Relaxed structures from a DFT study of an O vacancy near the interface of amorphous Al2O3 on amorphous InGaZnO4

They can include metastable forms and reference structures, such as a clean host or a free molecule. Learned potentials proposed many of the starting structures, and made any amorphous part.

A reaction's end (Al52Ga20H2In20O157Zn20, charge +2), relaxed in HSE06:
271
Lattice="11 0 0 0 11 0 0 0 25.6374" pbc="T T T"
O 7.56 9.473 0.227
O 0.247 9.921 0.237
Ga 8.29 3.765 0.298
In 2.579 3.966 0.49
O 5.667 7.205 0.618
Zn 6.916 0.243 0.658
Zn 3.526 0.562 0.67
Ga 5.678 5.326 1.044
In 9.394 9.088 1.038
O 8.975 5.338 1.065
In 10.947 6.147 1.143
In 3.561 7.53 1.064
O 1.383 7.726 1.124
O 5.84 3.246 1.161
O 3.828 5.405 1.308
O 3.062 2.224 1.645
O 9.076 2.692 1.602
Zn 10.986 2.909 1.615
O 3.321 9.846 1.609
O 0.394 0.977 1.729
Zn 1.445 9.661 1.82
O 0.911 4.495 2.193
O 5.82 0.307 2.346
Ga 5.785 2.134 2.549
O 9.652 7.556 2.511
O 8.786 10.597 2.461
O 6.371 5.602 2.83
Zn 8.432 5.833 2.901
Ga 10.352 0.314 3.064
O 4.271 7.737 3.071
Ga 2.84 2.039 3.438
Zn 8.838 2.893 3.494
O 0.395 9.752 3.492
In 4.248 9.912 3.482
O 1.05 6.737 3.731
O 7.136 2.112 3.813
O 4.592 2.704 3.871
Zn 4.964 4.714 3.914
Ga 10.736 8.002 3.941
Ga 1.345 4.899 3.971
In 7.351 10.94 4.088
O 2.914 0.394 4.205
O 9.315 4.576 4.241
In 5.996 7.364 4.243
Zn 2.865 7.15 4.264
O 1.656 3.04 4.375
O 5.997 9.425 4.446
O 10.113 1.485 4.468
O 3.206 5.218 4.576
O 7.886 6.944 4.933
Zn 1.585 10.199 5.031
O 2.948 8.853 5.147
Ga 5.754 2.462 5.447
O 8.727 10.091 5.442
O 6.156 4.283 5.484
Zn 0.151 2.974 5.65
O 10.62 8.156 5.743
O 6.642 0.956 5.946
O 0.86 4.928 5.917
In 8.223 5.063 5.89
O 5.074 6.886 6.108
In 9.776 0.536 6.413
In 2.815 4.077 6.37
In 8.616 8.257 6.481
O 4.207 2.38 6.583
Zn 0.255 6.572 6.699
O 0.807 10.758 6.738
In 3.873 8.317 6.923
Zn 2.819 0.971 7.05
O 9.812 2.582 7.053
O 1.558 2.546 7.18
Zn 5.634 5.411 7.3
O 9.335 6.369 7.322
O 4.189 10.421 7.292
O 1.722 7.71 7.638
In 6.385 10.843 7.622
O 7.428 4.431 7.718
O 7.083 8.862 7.781
Ga 0.846 9.335 7.925
O 4.017 4.535 8.033
O 8.472 0.445 8.108
In 8.111 2.578 8.399
Ga 4.477 2.732 8.522
O 6.134 1.885 8.67
O 10.187 9.119 8.735
In 0.273 3.032 8.751
Zn 8.445 5.626 8.936
O 4.209 8.336 9.021
O 3.376 1.208 9.101
O 6.012 6.146 9.228
Ga 3.912 10.243 9.176
O 2.011 9.816 9.354
O 9.446 3.906 9.521
Zn 2.266 7.594 9.586
In 6.319 8.187 9.602
O 10.993 1.211 9.728
O 5.726 10.373 9.796
In 9.426 10.918 9.885
Zn 1.717 0.572 10.117
O 1.642 3.9 10.053
O 8.344 7.123 10.245
Ga 10.022 7.941 10.207
O 4.593 3.472 10.346
Ga 4.746 5.329 10.261
Zn 6.232 1.222 10.544
O 0.506 6.934 10.467
O 8.193 1.529 10.595
O 3.238 6.388 10.743
Ga 2.957 3.08 11.111
O 9.779 9.444 11.358
In 9.133 3.14 11.471
In 1.21 5.292 11.629
O 2.452 1.41 11.698
O 3.401 9.311 11.885
O 5.453 5.891 11.989
Zn 7.5 6.365 11.97
Ga 4.247 7.47 11.983
O 5.916 8.442 11.999
O 5.36 1.152 12.232
H 10.6 1.164 12.32
O 10.916 3.437 12.317
O 8.159 4.633 12.438
Zn 5.039 10.279 12.361
H 10.555 0.45 12.556
O 2.823 4.165 12.578
Ga 9.793 8.915 13.128
Ga 1.684 1.317 13.275
O 8.302 7.786 13.262
Zn 4.427 4.817 13.401
Ga 2.321 9.007 13.369
O 3.273 7.273 13.507
O 0.54 8.25 13.467
O 0.448 5.541 13.582
Ga 6.066 1.921 13.698
O 7.944 2.077 13.725
Ga 6.678 8.438 13.822
O 5.968 3.731 13.955
O 1.627 10.689 13.963
Al 0.01 3.906 14.076
Al 7.787 4.047 14.061
O 6.253 10.186 14.127
O 0.856 2.353 14.406
Al 0.6 6.893 14.635
O 9.563 10.061 14.562
O 9.416 3.724 14.898
O 7.473 5.558 15.04
In 9.227 1.119 15.076
O 3.113 9.134 15.139
O 5.737 7.578 15.249
O 4.159 5.625 15.333
Al 3.646 7.421 15.336
O 5.353 1.439 15.386
O 10.169 7.224 15.593
O 1.962 6.674 15.677
Al 6.149 10.896 15.738
O 3.065 3.339 15.813
Al 1.997 10.34 15.773
Al 5.848 5.686 15.851
O 0.66 4.215 16.02
Al 9.836 8.978 16.007
Al 2.462 4.992 16.084
Al 8.599 6.495 16.096
Al 1.394 2.487 16.164
O 7.785 0.259 16.333
O 2.243 0.963 16.315
O 8.185 8.29 16.328
Al 4.606 2.738 16.434
O 0.447 9.639 16.408
O 10.535 1.863 16.566
Al 9.839 3.589 16.721
O 5.763 4.085 16.779
O 5.489 9.708 16.828
Al 6.526 8.221 16.958
O 8.933 5.122 17.2
O 8.08 2.761 17.262
O 6.718 6.392 17.35
O 3.932 7.59 17.302
Al 7.296 4.285 17.64
O 2.702 10.107 17.664
Al 7.859 1.133 17.882
O 4.281 1.912 17.942
O 2.494 5.17 17.85
Al 4.157 9.236 17.875
O 1.538 2.571 18.073
Al 0.946 9.552 18.137
Al 2.622 1.024 18.174
Al 2.714 6.824 18.37
O 10.325 3.508 18.528
O 1.366 7.912 18.57
O 10.196 9.082 18.638
O 6.439 0.502 18.682
Al 10.873 1.775 18.684
Al 1.156 4.286 18.706
O 6.739 8.476 18.728
O 0.879 0.203 18.834
O 9.313 0.798 18.802
O 0.12 5.727 18.927
Al 7.206 6.767 19.169
O 7.469 4.72 19.338
Al 9.455 5.037 19.256
O 8.942 6.814 19.332
Al 10.691 7.418 19.313
Al 5.082 1.477 19.507
O 4.527 9.303 19.64
Al 9.458 10.283 19.704
Al 6.35 9.932 19.831
O 3.326 0.835 19.891
O 3.451 6.704 19.97
O 5.938 6.36 20.342
O 1.887 4.225 20.377
O 0.454 1.915 20.456
O 5.973 2.776 20.46
O 7.965 10.166 20.531
Al 0.96 0.195 20.741
Al 6.136 4.599 20.804
Al 4.837 7.731 20.762
O 2.025 9.739 20.844
O 5.539 0.322 20.909
O 9.763 4.695 20.973
O 0.089 7.458 21.035
Al 3.728 10.413 20.979
Al 2.946 5.461 21.103
O 10.423 10.389 21.116
Al 1.294 2.985 21.509
O 6.195 8.755 21.453
O 4.375 4.552 21.653
Al 6.588 1.64 21.83
Al 0.053 5.769 21.849
Al 1.637 8.168 21.793
O 3.602 8.282 21.997
O 1.824 6.287 22.178
Al 7.571 9.605 22.16
O 8.244 2.341 22.256
O 7.17 4.852 22.305
Al 8.848 4.192 22.41
O 0.988 0.478 22.543
O 2.687 2.445 22.515
O 0.45 3.989 22.651
O 3.839 10.922 22.773
Al 4.138 3.349 22.927
Al 10.589 10.248 22.896
O 6.979 0.1 23.015
O 9.047 9.076 23.001
O 5.592 2.367 23.135
O 9.775 5.93 23.112
Al 2.453 0.849 23.321
O 0.752 8.867 23.283
O 5.021 6.477 23.551
Al 4.137 7.943 23.629
Al 6.561 5.776 23.699
Al 5.333 10.857 23.737
Al 9.271 7.461 23.768
Al 8.689 1.727 23.873
O 9.98 0.537 24.189
O 9.304 3.541 24.199
O 7.568 7.175 24.183
O 5.359 9.148 24.234
Al 0.088 3.939 24.337
O 4.059 3.485 24.687
O 2.823 8.07 24.765
O 2.122 0.534 24.974
Al 5.707 2.649 25.023
Al 1.033 8.408 25.015
O 6.682 4.632 25.09
O 5.184 0.819 25.236
O 7.491 1.966 25.179
O 0.997 5.136 25.226
O 10.263 7.669 25.228
Al 6.545 8.234 25.181
O 0.565 2.577 25.336
Al 0.419 0.754 25.5
